Relaxed point defects in Ba3AlO5 (I4/m)

Each is one defect in a periodic cell, named by the atoms that it adds and removes. Nearby atoms may have rearranged, and its site needn't be the most stable one. Unless it was free, the lattice is the bulk crystal's, which may come from another functional.

One O vacancy (Al8Ba24O39), relaxed in r2SCAN:
71
Lattice="-7.3834 -7.3834 0 7.3834 -7.3834 0 0 -14.7669 11.5797" pbc="T T T"
O 0 -7.383 0.709
O -3.006 -13.565 1.725
O 1.201 -11.761 1.725
O -1.226 -10.41 1.74
O 6.182 -10.39 1.725
O -4.377 -8.585 1.725
O 3.026 -8.61 1.74
O -3.026 -6.157 1.74
O 1.226 -4.357 1.74
Ba -3.692 -11.075 2.65
Ba 3.692 -11.075 2.65
Ba 0 -14.767 2.845
Al 3.679 -14.759 2.886
Al -7.376 -11.062 2.886
Al -0.007 -11.088 2.886
Al 3.705 -7.391 2.886
Ba 0 -7.383 3.117
O 0.652 -17.192 4.005
O -2.426 -15.419 4.005
O -4.901 -14.125 4.042
O 2.426 -14.115 4.005
O -0.652 -12.341 4.005
O 6.741 -12.284 4.042
O 0.642 -9.866 4.042
O -2.483 -8.026 4.042
O -3.692 -11.075 5.059
O 3.692 -11.075 5.059
Ba 1.395 -19.68 5.781
Ba -1.353 -17.201 5.778
Ba -4.913 -16.162 5.781
Ba 2.434 -16.12 5.778
Ba -2.434 -13.414 5.778
Ba 4.913 -13.372 5.781
Ba 1.353 -12.333 5.778
Ba -1.395 -9.854 5.781
O -3.692 -18.459 6.501
O 3.692 -18.459 6.501
O 2.484 -21.508 7.518
O -0.643 -19.667 7.518
O -6.741 -17.25 7.518
O 4.9 -15.41 7.518
O 0.651 -17.191 7.554
O -2.424 -15.418 7.554
O 2.424 -14.116 7.554
O -0.651 -12.343 7.554
Ba 0 -22.15 8.442
Al 0.008 -18.444 8.674
Al -3.677 -14.775 8.674
Ba 0 -14.767 8.718
Al 3.677 -14.759 8.674
Al -0.008 -11.09 8.674
Ba -3.692 -18.459 8.909
Ba 3.692 -18.459 8.909
O -1.227 -25.177 9.818
O 3.027 -23.377 9.818
O -3.027 -20.923 9.818
O 4.379 -20.95 9.836
O -6.183 -19.146 9.836
O 1.227 -19.124 9.818
O -1.201 -17.772 9.836
O 3.005 -15.967 9.836
O 0 -22.15 10.848
Ba -1.203 -27.219 11.57
Ba 1.205 -24.475 11.569
Ba -2.325 -23.355 11.569
Ba 5.069 -23.353 11.57
Ba -5.069 -20.947 11.57
Ba 2.325 -20.946 11.569
Ba -1.205 -19.825 11.569
Ba 1.203 -17.081 11.57
O 0 -14.767 11.573
